Relaxed structures from a DFT study of the basal 90° Shockley partial in GaN (P63mc)

They can include metastable forms and reference structures, such as a clean host or a free molecule. Learned potentials proposed many of the starting structures, and made any amorphous part.

A clean dipole's atoms and cell (144 Ga and 144 N atoms, net moment 2 μB), relaxed in r2SCAN:
288
Lattice="17.4094 -15.6161 0.0006 15.6525 15.6161 0.001 0 0 6.3672" pbc="T T T"
N 29.001 -2.861 0.038
N 31.326 -0.334 0.009
Ga 11.529 10.756 0.004
Ga 13.514 13.319 0.006
N 15.037 -13.256 1.578
Ga 16.907 -12.617 1.578
N 16.926 -10.698 1.578
Ga 20.572 -10.056 1.577
Ga 15.103 -10.043 1.578
N 9.623 -8.135 1.577
N 15.104 -8.124 1.577
N 20.585 -8.105 1.578
Ga 11.448 -7.499 1.578
Ga 16.925 -7.457 1.578
Ga 22.427 -7.46 1.577
N 11.445 -5.59 1.579
N 16.896 -5.525 1.578
N 22.399 -5.501 1.578
Ga 9.618 -4.944 1.575
Ga 15.052 -4.882 1.581
Ga 20.536 -4.865 1.578
Ga 26.105 -4.85 1.578
N 9.62 -3.033 1.572
N 14.97 -2.959 1.587
N 4.278 -2.938 1.576
N 20.447 -2.916 1.578
N 26.059 -2.873 1.578
Ga 11.431 -2.426 1.577
Ga 6.135 -2.274 1.58
Ga 16.751 -2.262 1.579
Ga 22.272 -2.272 1.578
Ga 27.923 -2.249 1.579
N 11.466 -0.532 1.58
N 0.976 -0.343 1.577
N 6.377 -0.328 1.575
N 16.566 -0.32 1.583
N 22.017 -0.327 1.578
N 27.548 -0.276 1.579
Ga 2.847 0.334 1.577
Ga 8.299 0.298 1.61
Ga 14.652 0.293 1.554
Ga 20.148 0.328 1.578
Ga 25.525 0.369 1.578
Ga 30.781 0.495 1.579
N 3.05 2.291 1.577
N 8.599 2.272 1.588
N 14.369 2.262 1.573
N 19.922 2.277 1.579
N 25.366 2.306 1.578
Ga 10.515 2.849 1.604
Ga 16.211 2.908 1.572
Ga 21.728 2.933 1.579
Ga 4.921 2.952 1.576
Ga 27.142 3.018 1.578
N 10.535 4.846 1.587
N 4.986 4.912 1.577
N 16.137 4.874 1.575
N 21.66 4.879 1.579
N 27.13 4.933 1.578
Ga 8.7 5.52 1.579
Ga 14.272 5.477 1.565
Ga 19.818 5.524 1.579
Ga 25.288 5.565 1.578
N 8.714 7.508 1.578
N 14.273 7.464 1.574
N 19.799 7.474 1.578
Ga 10.567 8.13 1.577
Ga 16.125 8.101 1.577
Ga 21.63 8.127 1.577
N 10.56 10.123 1.577
N 16.16 10.071 1.578
N 21.657 10.066 1.575
Ga 14.332 10.709 1.578
Ga 19.846 10.726 1.578
N 14.439 12.681 1.578
Ga 16.324 13.313 1.578
N 29.001 -2.863 3.119
N 31.325 -0.334 3.148
Ga 13.514 13.319 3.15
Ga 17.583 -15.277 3.17
N 17.736 -13.33 3.167
Ga 19.595 -12.659 3.17
Ga 14.177 -12.607 3.193
N 14.203 -10.692 3.172
N 19.65 -10.712 3.17
Ga 12.374 -10.036 3.167
Ga 17.835 -10.045 3.174
N 12.369 -8.125 3.168
N 17.836 -8.111 3.17
N 23.354 -8.097 3.171
Ga 8.708 -7.5 3.169
Ga 14.194 -7.48 3.169
Ga 19.666 -7.456 3.169
Ga 25.203 -7.459 3.175
N 8.72 -5.58 3.169
N 14.181 -5.565 3.17
N 19.632 -5.512 3.169
N 25.188 -5.473 3.184
Ga 12.344 -4.958 3.17
Ga 6.912 -4.9 3.169
Ga 17.782 -4.86 3.169
Ga 23.314 -4.862 3.174
N 12.303 -3.052 3.17
N 6.962 -2.971 3.169
N 17.688 -2.921 3.169
N 23.245 -2.903 3.178
Ga 3.417 -2.287 3.171
Ga 8.805 -2.316 3.169
Ga 14.055 -2.285 3.17
Ga 19.494 -2.266 3.169
Ga 25.084 -2.244 3.183
N 9.019 -0.443 3.169
N 3.674 -0.331 3.17
N 13.871 -0.344 3.17
N 19.288 -0.32 3.17
N 24.732 -0.301 3.179
Ga 5.555 0.333 3.17
Ga 11.969 0.304 3.169
Ga 17.412 0.332 3.17
Ga 22.862 0.338 3.172
N 11.554 2.239 3.169
N 5.799 2.296 3.169
N 17.165 2.287 3.17
N 22.65 2.281 3.164
N 28.016 2.381 3.187
Ga 7.688 2.928 3.17
Ga 13.42 2.893 3.169
Ga 18.991 2.926 3.171
Ga 24.43 2.983 3.159
N 7.748 4.9 3.17
N 13.347 4.865 3.17
N 18.912 4.88 3.171
N 24.394 4.913 3.16
Ga 11.488 5.487 3.17
Ga 17.057 5.508 3.171
Ga 22.552 5.54 3.167
Ga 5.922 5.553 3.17
N 11.494 7.483 3.17
N 17.046 7.473 3.171
N 22.532 7.474 3.169
Ga 13.35 8.103 3.169
Ga 18.889 8.117 3.171
N 13.369 10.094 3.167
N 18.922 10.073 3.171
Ga 17.099 10.71 3.171
Ga 11.531 10.753 3.152
N 17.199 12.673 3.173
Ga 27.805 0.488 3.357
Ga 8.3 0.298 4.729
Ga 10.515 2.848 4.735
N 15.048 -13.322 4.761
Ga 16.88 -12.649 4.761
N 16.923 -10.714 4.761
Ga 20.572 -10.057 4.762
Ga 15.109 -10.038 4.762
N 9.616 -8.139 4.761
N 15.105 -8.12 4.762
N 20.583 -8.107 4.762
Ga 11.445 -7.507 4.761
Ga 16.925 -7.453 4.761
Ga 22.423 -7.461 4.762
N 11.444 -5.595 4.76
N 16.898 -5.522 4.761
N 22.391 -5.504 4.762
Ga 9.618 -4.945 4.764
Ga 15.053 -4.882 4.758
Ga 20.533 -4.865 4.762
Ga 26.143 -4.81 4.762
N 9.62 -3.034 4.766
N 14.971 -2.959 4.752
N 4.281 -2.939 4.762
N 20.439 -2.916 4.762
N 26.178 -2.78 4.762
Ga 11.43 -2.426 4.761
Ga 6.136 -2.274 4.758
Ga 16.752 -2.263 4.76
Ga 22.261 -2.27 4.762
Ga 28.147 -2.27 4.762
N 11.465 -0.531 4.759
N 28.803 -0.379 4.762
N 0.959 -0.347 4.761
N 6.378 -0.328 4.763
N 16.566 -0.321 4.757
N 22.015 -0.324 4.762
Ga 2.844 0.334 4.761
Ga 14.652 0.293 4.786
Ga 20.147 0.33 4.762
Ga 30.564 0.356 4.762
Ga 25.595 0.463 4.761
N 3.048 2.289 4.761
N 8.6 2.272 4.75
N 14.368 2.261 4.767
N 19.93 2.279 4.761
N 25.302 2.403 4.762
Ga 16.21 2.908 4.768
Ga 21.74 2.933 4.761
Ga 4.921 2.951 4.762
Ga 27.097 3.068 4.762
N 10.536 4.843 4.752
N 4.986 4.911 4.762
N 16.136 4.873 4.764
N 21.667 4.879 4.761
N 27.124 4.968 4.763
Ga 8.704 5.518 4.76
Ga 14.271 5.477 4.774
Ga 19.822 5.523 4.761
Ga 25.273 5.558 4.762
N 8.724 7.506 4.761
N 14.272 7.464 4.766
N 19.801 7.473 4.762
Ga 10.573 8.141 4.762
Ga 16.122 8.104 4.763
Ga 21.632 8.126 4.763
N 10.585 10.149 4.762
N 16.151 10.078 4.762
N 21.659 10.065 4.766
Ga 14.32 10.718 4.762
Ga 19.848 10.726 4.762
N 14.403 12.701 4.762
Ga 16.309 13.308 4.762
Ga 27.807 0.488 6.168
Ga 14.177 -12.607 6.33
Ga 17.834 -10.045 6.349
Ga 25.203 -7.459 6.348
N 25.188 -5.473 6.34
Ga 23.314 -4.862 6.35
N 23.246 -2.903 6.345
Ga 25.084 -2.243 6.341
N 24.733 -0.3 6.344
N 28.016 2.381 6.337
Ga 17.583 -15.278 6.353
N 17.735 -13.33 6.356
Ga 19.594 -12.659 6.353
N 14.203 -10.692 6.35
N 19.649 -10.712 6.353
Ga 12.375 -10.034 6.356
N 12.37 -8.123 6.355
N 17.836 -8.11 6.352
N 23.355 -8.099 6.353
Ga 8.706 -7.502 6.353
Ga 14.196 -7.476 6.353
Ga 19.666 -7.456 6.354
N 8.718 -5.584 6.353
N 14.185 -5.56 6.353
N 19.631 -5.511 6.354
Ga 12.343 -4.96 6.352
Ga 6.919 -4.888 6.353
Ga 17.78 -4.861 6.354
N 12.301 -3.06 6.352
N 6.979 -2.947 6.353
N 17.684 -2.921 6.354
Ga 3.416 -2.285 6.351
Ga 8.818 -2.292 6.353
Ga 14.061 -2.295 6.353
Ga 19.493 -2.268 6.354
N 9.056 -0.351 6.353
N 13.916 -0.417 6.353
N 3.673 -0.33 6.351
N 19.286 -0.322 6.353
Ga 5.556 0.336 6.352
Ga 10.963 0.293 6.354
Ga 17.409 0.324 6.353
Ga 22.863 0.338 6.352
N 11.407 2.217 6.354
N 5.807 2.298 6.353
N 17.173 2.28 6.353
N 22.65 2.281 6.36
Ga 13.343 2.785 6.353
Ga 7.706 2.919 6.353
Ga 18.995 2.924 6.353
Ga 24.43 2.983 6.365
N 13.323 4.809 6.353
N 7.755 4.895 6.352
N 18.915 4.879 6.353
N 24.395 4.913 6.364
Ga 5.926 5.549 6.353
Ga 11.481 5.468 6.353
Ga 17.063 5.509 6.353
Ga 22.552 5.537 6.357
N 11.492 7.473 6.353
N 17.049 7.473 6.352
N 22.532 7.471 6.355
Ga 13.344 8.108 6.354
Ga 18.89 8.118 6.353
N 13.366 10.097 6.356
N 18.921 10.073 6.353
Ga 17.099 10.71 6.353
N 17.198 12.674 6.351

A clean dipole's atoms and cell (144 Ga and 144 N atoms), relaxed in r2SCAN:
288
Lattice="17.3837 -15.5926 -0.0034 15.6718 15.5926 -0.0086 0 0 6.3672" pbc="T T T"
Ga 14.186 -12.596 -0.002
Ga 12.36 -10.064 0.016
N 12.353 -8.122 0.022
Ga 14.183 -7.505 0.002
N 14.16 -5.557 0.002
N 28.033 2.365 0.023
Ga 24.426 2.96 -0.002
N 24.375 4.907 0.002
Ga 11.485 5.499 0.018
N 11.498 7.473 -0.002
Ga 11.538 10.802 0.011
Ga 12.317 -5 0.075
N 28.992 -2.825 0.062
N 11.407 2.19 0.119
N 12.257 -3.068 0.191
Ga 28.431 0.453 0.339
Ga 10.923 0.295 0.364
N 6.446 -0.344 1.533
N 16.384 -0.331 1.476
N 21.929 -0.322 1.514
Ga 2.902 0.337 1.55
Ga 8.258 0.313 1.485
Ga 14.496 0.299 1.454
Ga 20.096 0.327 1.524
Ga 25.488 0.349 1.538
Ga 30.534 0.44 1.465
N 14.326 2.234 1.543
N 19.882 2.274 1.549
Ga 16.189 2.903 1.539
N 15.112 -13.186 1.584
Ga 16.911 -12.608 1.569
N 16.947 -10.661 1.573
Ga 15.104 -10.061 1.59
Ga 20.572 -10.045 1.567
N 9.595 -8.124 1.594
N 15.098 -8.113 1.593
N 20.587 -8.092 1.569
Ga 11.435 -7.541 1.621
Ga 16.921 -7.473 1.578
Ga 22.423 -7.443 1.566
N 16.881 -5.522 1.573
N 22.384 -5.492 1.561
Ga 9.597 -5.012 1.591
Ga 15.044 -4.922 1.594
Ga 20.529 -4.859 1.563
Ga 26.081 -4.822 1.567
N 9.586 -3.097 1.57
N 14.939 -2.965 1.591
N 4.29 -2.932 1.558
N 20.403 -2.91 1.553
N 26.003 -2.883 1.558
Ga 6.124 -2.295 1.558
Ga 16.724 -2.28 1.551
Ga 22.245 -2.258 1.552
Ga 27.87 -2.192 1.612
N 1.068 -0.327 1.559
N 8.624 2.242 1.583
N 3.108 2.29 1.56
N 25.338 2.308 1.578
Ga 4.947 2.945 1.555
Ga 21.71 2.923 1.557
Ga 27.146 2.974 1.611
N 10.55 4.839 1.629
N 5.026 4.898 1.568
N 16.115 4.856 1.558
N 21.635 4.874 1.569
N 27.121 4.922 1.6
Ga 8.713 5.535 1.586
Ga 14.267 5.498 1.559
Ga 19.804 5.513 1.563
Ga 25.287 5.528 1.585
N 8.73 7.501 1.576
N 14.269 7.462 1.568
N 19.787 7.464 1.565
Ga 16.119 8.114 1.564
Ga 21.624 8.099 1.569
Ga 10.577 8.16 1.588
N 21.664 10.049 1.566
N 10.57 10.127 1.585
N 16.167 10.068 1.561
Ga 14.335 10.74 1.566
Ga 19.844 10.707 1.561
N 14.471 12.683 1.561
Ga 16.344 13.333 1.552
N 11.425 -5.609 1.655
N 27.295 -0.315 1.697
Ga 10.52 2.876 1.708
Ga 11.335 -2.431 1.776
N 10.759 -0.514 2.333
N 9.299 -0.508 2.905
Ga 17.546 -15.247 3.125
N 17.642 -2.917 3.144
N 28.986 -2.817 3.138
Ga 19.464 -2.268 3.139
N 13.748 -0.381 3.064
N 3.77 -0.329 3.143
N 19.188 -0.32 3.111
N 24.565 -0.31 3.098
N 31.362 -0.289 3.083
Ga 5.604 0.338 3.134
Ga 17.333 0.32 3.085
Ga 22.781 0.335 3.123
N 17.119 2.266 3.133
N 22.61 2.286 3.144
Ga 18.967 2.916 3.141
N 17.234 12.667 3.148
Ga 13.537 13.381 3.125
N 17.768 -13.296 3.161
Ga 14.185 -12.632 3.176
Ga 19.594 -12.647 3.153
N 14.198 -10.676 3.183
N 19.666 -10.693 3.16
Ga 12.363 -10.075 3.203
Ga 17.836 -10.042 3.17
N 12.354 -8.132 3.209
N 17.839 -8.094 3.171
N 23.351 -8.086 3.161
Ga 8.689 -7.52 3.193
Ga 14.18 -7.507 3.183
Ga 19.665 -7.451 3.161
Ga 25.193 -7.426 3.172
N 8.708 -5.575 3.204
N 14.158 -5.564 3.182
N 19.618 -5.501 3.155
N 25.169 -5.463 3.178
Ga 12.326 -4.981 3.239
Ga 6.893 -4.923 3.172
Ga 17.775 -4.872 3.159
Ga 23.299 -4.845 3.16
N 6.972 -2.971 3.156
N 23.19 -2.905 3.156
Ga 8.795 -2.411 3.155
Ga 3.414 -2.273 3.153
Ga 14.039 -2.333 3.173
Ga 25.041 -2.203 3.152
N 5.847 2.286 3.151
N 28.037 2.368 3.208
Ga 7.701 2.934 3.162
Ga 13.41 2.91 3.168
Ga 24.424 2.957 3.157
N 7.78 4.884 3.175
N 13.346 4.855 3.163
N 18.884 4.868 3.153
N 24.374 4.904 3.165
Ga 11.494 5.514 3.204
Ga 17.043 5.51 3.151
Ga 22.544 5.515 3.16
Ga 5.943 5.551 3.163
N 11.5 7.481 3.183
N 17.035 7.464 3.157
N 22.524 7.462 3.164
Ga 13.349 8.132 3.165
Ga 18.878 8.109 3.157
N 13.374 10.097 3.155
N 18.927 10.063 3.155
Ga 17.098 10.719 3.153
Ga 11.537 10.802 3.16
N 12.278 -3.036 3.312
N 11.565 2.219 3.303
Ga 27.66 0.459 3.515
Ga 11.996 0.314 3.55
Ga 8.451 0.302 4.648
Ga 14.668 0.294 4.641
Ga 25.554 0.44 4.645
Ga 20.523 -4.858 4.747
N 4.301 -2.927 4.743
N 20.391 -2.909 4.736
N 26.143 -2.76 4.738
Ga 6.139 -2.283 4.74
Ga 16.734 -2.297 4.742
Ga 22.229 -2.257 4.735
N 1.053 -0.323 4.712
N 6.56 -0.338 4.68
N 16.485 -0.344 4.698
N 21.92 -0.318 4.725
Ga 2.883 0.339 4.723
Ga 20.081 0.326 4.718
Ga 30.593 0.345 4.732
N 8.653 2.242 4.732
N 3.109 2.29 4.745
N 19.886 2.275 4.732
Ga 16.198 2.915 4.739
Ga 21.719 2.921 4.742
Ga 4.944 2.95 4.743
N 16.117 4.862 4.746
Ga 19.806 5.511 4.744
N 19.786 7.462 4.748
Ga 16.117 8.116 4.75
N 16.159 10.073 4.745
Ga 14.323 10.747 4.746
Ga 19.845 10.711 4.745
N 14.434 12.696 4.732
Ga 16.324 13.337 4.734
N 15.054 -13.286 4.773
Ga 16.875 -12.644 4.754
N 16.93 -10.69 4.758
Ga 15.101 -10.049 4.766
Ga 20.573 -10.044 4.75
N 9.601 -8.144 4.776
N 15.1 -8.105 4.775
N 20.585 -8.093 4.753
Ga 11.432 -7.532 4.798
Ga 16.923 -7.465 4.761
Ga 22.419 -7.444 4.753
N 11.435 -5.588 4.829
N 16.885 -5.518 4.755
N 22.374 -5.494 4.751
Ga 9.624 -4.947 4.785
Ga 15.044 -4.928 4.768
Ga 26.129 -4.758 4.75
N 9.675 -2.975 4.773
N 14.939 -2.981 4.76
Ga 28.146 -2.165 4.793
N 14.347 2.227 4.752
N 25.282 2.404 4.766
Ga 10.532 2.872 4.84
Ga 27.126 2.976 4.805
N 10.554 4.836 4.794
N 5.025 4.901 4.754
N 21.639 4.873 4.752
N 27.123 4.924 4.787
Ga 8.72 5.534 4.766
Ga 14.268 5.5 4.765
Ga 25.284 5.503 4.768
N 8.742 7.497 4.76
N 14.268 7.463 4.76
Ga 21.621 8.098 4.755
Ga 10.583 8.173 4.773
N 21.659 10.047 4.756
N 10.595 10.152 4.768
Ga 11.495 -2.398 4.95
N 28.786 -0.317 4.879
N 12.137 -0.489 5.457
N 13.595 -0.504 6.058
Ga 17.61 -15.248 6.323
N 17.778 -13.292 6.34
Ga 19.598 -12.641 6.332
N 19.666 -10.689 6.341
Ga 17.836 -10.041 6.344
N 23.353 -8.091 6.342
Ga 19.665 -7.451 6.345
Ga 25.193 -7.425 6.34
N 19.618 -5.502 6.342
N 25.17 -5.463 6.324
Ga 17.774 -4.876 6.348
Ga 23.304 -4.836 6.334
N 6.986 -2.952 6.334
N 17.645 -2.924 6.337
N 23.205 -2.886 6.32
Ga 3.415 -2.271 6.329
Ga 19.465 -2.27 6.33
Ga 25.066 -2.205 6.312
N 9.166 -0.386 6.282
N 3.773 -0.325 6.309
N 19.191 -0.325 6.31
N 24.7 -0.277 6.26
N 31.506 -0.328 6.294
Ga 5.625 0.331 6.282
Ga 17.354 0.326 6.297
Ga 22.841 0.335 6.299
N 5.862 2.28 6.328
N 17.136 2.27 6.32
N 22.617 2.282 6.338
Ga 13.328 2.823 6.345
Ga 7.724 2.922 6.338
Ga 18.975 2.922 6.325
N 13.319 4.805 6.345
N 18.888 4.871 6.336
Ga 5.949 5.546 6.346
Ga 17.049 5.511 6.337
Ga 22.544 5.514 6.347
N 17.037 7.464 6.34
N 22.523 7.459 6.346
Ga 13.345 8.138 6.349
Ga 18.879 8.11 6.339
N 13.375 10.101 6.344
N 18.926 10.064 6.336
Ga 17.098 10.72 6.334
N 17.232 12.672 6.322
N 14.198 -10.656 6.359
N 17.838 -8.093 6.35
Ga 8.688 -7.525 6.359
N 8.705 -5.584 6.355
Ga 6.9 -4.909 6.351
Ga 14.034 -2.414 6.361
Ga 8.808 -2.338 6.357
N 7.788 4.875 6.354
Ga 13.562 13.383 6.353

A clean dipole's atoms and cell (144 Ga and 144 N atoms), relaxed in r2SCAN:
288
Lattice="17.4674 -15.5934 -0.0744 15.5704 15.5934 -0.0742 0 0 6.3672" pbc="T T T"
N 14.196 -5.56 -0.056
N 23.252 -2.871 -0.086
Ga 14.056 -2.417 -0.055
Ga 19.492 -2.27 -0.083
Ga 25.112 -2.14 -0.056
N 19.183 -0.328 -0.061
N 22.559 2.298 -0.062
Ga 18.937 2.92 -0.077
Ga 24.363 2.987 -0.067
N 24.315 4.933 -0.099
Ga 22.485 5.528 -0.09
N 22.463 7.472 -0.102
N 12.396 -8.12 -0.04
Ga 12.352 -5 0.024
Ga 22.78 0.35 0.006
Ga 11.439 5.491 -0.031
N 12.279 -3.071 0.146
N 11.372 2.191 0.077
N 24.588 -0.263 0.156
Ga 10.913 0.294 0.323
N 28.665 -0.292 1.215
Ga 30.472 0.335 1.325
Ga 28.166 -2.178 1.379
N 16.377 -0.339 1.443
Ga 8.244 0.317 1.449
Ga 14.486 0.291 1.412
Ga 27.069 3.005 1.429
N 27.062 4.948 1.448
N 15.082 -13.304 1.471
Ga 16.9 -12.663 1.466
N 16.964 -10.71 1.485
Ga 15.138 -10.064 1.5
Ga 20.607 -10.047 1.475
N 15.137 -8.12 1.521
N 20.626 -8.094 1.488
Ga 16.959 -7.479 1.504
Ga 22.461 -7.43 1.48
N 16.917 -5.53 1.51
N 22.423 -5.478 1.487
Ga 15.079 -4.926 1.536
Ga 20.564 -4.856 1.496
Ga 26.168 -4.734 1.472
N 9.608 -3.092 1.531
N 14.96 -2.971 1.542
N 4.319 -2.93 1.532
N 20.432 -2.909 1.505
N 26.181 -2.737 1.503
Ga 6.148 -2.289 1.528
Ga 16.746 -2.285 1.502
Ga 22.275 -2.239 1.516
N 1.021 -0.336 1.51
N 6.43 -0.335 1.503
Ga 2.862 0.333 1.512
Ga 20.075 0.329 1.531
N 8.584 2.249 1.548
N 14.292 2.224 1.498
N 3.057 2.287 1.53
N 19.843 2.276 1.517
N 25.244 2.402 1.524
Ga 16.155 2.893 1.495
Ga 21.668 2.933 1.529
Ga 4.899 2.951 1.524
N 16.072 4.845 1.503
N 4.979 4.906 1.541
N 21.585 4.885 1.506
Ga 8.666 5.543 1.55
Ga 14.224 5.481 1.504
Ga 19.754 5.515 1.505
Ga 25.223 5.536 1.49
N 14.224 7.441 1.503
N 8.684 7.51 1.544
N 19.733 7.466 1.493
Ga 16.07 8.099 1.495
Ga 21.566 8.108 1.489
Ga 10.53 8.159 1.529
N 10.539 10.127 1.501
N 16.118 10.054 1.479
N 21.603 10.057 1.475
Ga 14.285 10.715 1.481
Ga 19.784 10.709 1.475
N 14.41 12.663 1.452
Ga 16.273 13.313 1.455
N 9.634 -8.114 1.562
Ga 11.475 -7.54 1.561
N 11.46 -5.609 1.603
Ga 9.633 -5.006 1.552
N 21.904 -0.312 1.594
N 10.502 4.837 1.581
Ga 11.357 -2.428 1.732
Ga 10.482 2.874 1.667
Ga 25.513 0.45 1.758
N 10.758 -0.51 2.289
Ga 27.744 0.43 2.792
N 9.296 -0.503 2.862
N 31.347 -0.332 2.921
Ga 17.604 -15.27 3.026
N 29.074 -2.892 2.97
N 13.742 -0.386 3.025
N 27.966 2.389 3.012
N 17.169 12.659 3.049
Ga 13.501 13.332 3.042
N 17.794 -13.316 3.055
Ga 19.622 -12.653 3.05
Ga 14.206 -12.635 3.069
N 14.241 -10.684 3.091
N 19.699 -10.701 3.066
Ga 12.406 -10.066 3.117
Ga 17.864 -10.064 3.077
N 12.397 -8.126 3.148
N 17.874 -8.113 3.093
N 23.394 -8.07 3.07
Ga 14.222 -7.509 3.115
Ga 19.701 -7.456 3.082
Ga 25.236 -7.394 3.063
N 14.193 -5.567 3.124
N 19.654 -5.505 3.088
N 25.224 -5.418 3.064
Ga 6.93 -4.915 3.146
Ga 17.809 -4.878 3.098
Ga 23.347 -4.815 3.079
N 6.997 -2.962 3.126
N 17.665 -2.925 3.094
N 23.253 -2.871 3.099
Ga 8.818 -2.407 3.118
Ga 3.441 -2.274 3.123
Ga 14.06 -2.336 3.125
Ga 19.488 -2.268 3.096
Ga 25.113 -2.141 3.129
N 3.734 -0.324 3.113
N 19.167 -0.326 3.106
Ga 5.573 0.344 3.102
Ga 17.317 0.315 3.054
N 5.8 2.293 3.12
N 17.083 2.259 3.092
N 22.561 2.298 3.122
Ga 7.657 2.941 3.126
Ga 13.376 2.901 3.122
Ga 18.927 2.915 3.104
Ga 24.364 2.988 3.117
N 13.301 4.844 3.109
N 7.732 4.892 3.139
N 18.837 4.866 3.096
N 24.316 4.933 3.085
Ga 16.997 5.501 3.094
Ga 22.486 5.531 3.095
Ga 5.897 5.565 3.136
N 11.453 7.473 3.124
N 16.986 7.453 3.087
N 22.465 7.477 3.084
Ga 13.307 8.106 3.099
Ga 18.825 8.107 3.083
N 13.342 10.065 3.077
N 18.872 10.061 3.07
Ga 17.045 10.707 3.069
Ga 11.505 10.759 3.085
Ga 8.73 -7.508 3.161
N 8.744 -5.564 3.166
Ga 12.361 -4.981 3.186
Ga 22.782 0.35 3.193
Ga 11.448 5.507 3.153
N 12.299 -3.037 3.267
N 24.59 -0.263 3.342
N 11.529 2.215 3.263
Ga 11.988 0.313 3.513
N 28.666 -0.292 4.398
Ga 30.474 0.335 4.508
Ga 16.901 -12.663 4.649
Ga 28.167 -2.178 4.563
N 6.54 -0.328 4.646
Ga 8.431 0.309 4.611
Ga 14.66 0.289 4.602
Ga 27.07 3.002 4.613
N 27.064 4.943 4.633
N 14.409 12.662 4.636
Ga 16.271 13.313 4.639
N 15.082 -13.304 4.654
N 16.965 -10.71 4.668
Ga 15.138 -10.063 4.683
Ga 20.605 -10.046 4.659
N 9.644 -8.122 4.744
N 15.138 -8.118 4.705
N 20.625 -8.093 4.672
Ga 11.476 -7.524 4.74
Ga 16.961 -7.479 4.687
Ga 22.46 -7.43 4.664
N 16.92 -5.53 4.692
N 22.422 -5.478 4.671
Ga 9.659 -4.941 4.747
Ga 15.08 -4.932 4.71
Ga 20.563 -4.855 4.68
Ga 26.168 -4.734 4.656
N 9.698 -2.969 4.736
N 14.96 -2.987 4.711
N 4.327 -2.924 4.714
N 20.428 -2.907 4.687
N 26.182 -2.737 4.687
Ga 6.16 -2.277 4.71
Ga 16.755 -2.301 4.693
Ga 22.272 -2.239 4.699
N 16.477 -0.351 4.667
N 1.012 -0.336 4.697
Ga 2.846 0.336 4.701
Ga 20.06 0.326 4.71
N 8.612 2.249 4.695
N 14.315 2.218 4.707
N 3.054 2.289 4.717
N 19.839 2.274 4.697
N 25.245 2.401 4.708
Ga 16.165 2.906 4.697
Ga 21.665 2.931 4.71
Ga 4.894 2.957 4.713
N 10.504 4.838 4.746
N 4.977 4.909 4.728
N 16.075 4.852 4.691
N 21.584 4.883 4.688
Ga 8.669 5.546 4.729
Ga 14.225 5.483 4.71
Ga 19.753 5.514 4.686
Ga 25.227 5.532 4.673
N 14.225 7.442 4.695
N 8.685 7.512 4.727
N 19.731 7.464 4.675
Ga 16.071 8.099 4.68
Ga 21.562 8.108 4.674
Ga 10.531 8.16 4.714
N 10.539 10.128 4.685
N 16.118 10.054 4.663
N 21.597 10.056 4.665
Ga 14.285 10.714 4.664
Ga 19.784 10.713 4.659
N 11.472 -5.582 4.778
N 21.895 -0.312 4.774
Ga 10.493 2.874 4.797
Ga 11.518 -2.399 4.907
Ga 25.514 0.45 4.943
N 12.136 -0.491 5.422
N 13.594 -0.509 6.019
Ga 27.744 0.429 5.976
N 31.345 -0.333 6.106
Ga 17.601 -15.27 6.213
N 17.792 -13.316 6.239
Ga 19.619 -12.652 6.236
Ga 25.236 -7.394 6.246
N 25.224 -5.418 6.248
N 29.073 -2.89 6.154
N 9.154 -0.378 6.243
N 27.967 2.389 6.197
N 17.171 12.66 6.231
Ga 13.5 13.332 6.226
Ga 14.207 -12.635 6.252
N 14.24 -10.684 6.274
N 19.697 -10.7 6.25
Ga 12.406 -10.062 6.298
Ga 17.863 -10.064 6.261
N 17.874 -8.112 6.277
N 23.396 -8.072 6.253
Ga 8.728 -7.514 6.329
Ga 14.224 -7.505 6.3
Ga 19.701 -7.456 6.266
N 8.74 -5.574 6.318
N 19.654 -5.506 6.273
Ga 6.936 -4.901 6.324
Ga 17.809 -4.881 6.284
Ga 23.347 -4.814 6.262
N 7.009 -2.943 6.304
N 17.669 -2.93 6.285
Ga 3.444 -2.274 6.304
Ga 8.829 -2.333 6.32
N 3.752 -0.324 6.28
Ga 5.603 0.338 6.251
Ga 17.345 0.32 6.267
N 5.817 2.288 6.297
N 17.101 2.262 6.279
Ga 13.293 2.812 6.299
Ga 7.682 2.93 6.303
N 13.274 4.793 6.291
N 7.741 4.884 6.318
N 18.842 4.869 6.281
Ga 17.004 5.502 6.281
Ga 5.903 5.561 6.319
N 11.45 7.463 6.308
N 16.989 7.454 6.272
Ga 13.302 8.111 6.283
Ga 18.827 8.107 6.267
N 13.339 10.067 6.261
N 18.872 10.061 6.252
Ga 17.045 10.707 6.252
Ga 11.503 10.762 6.268
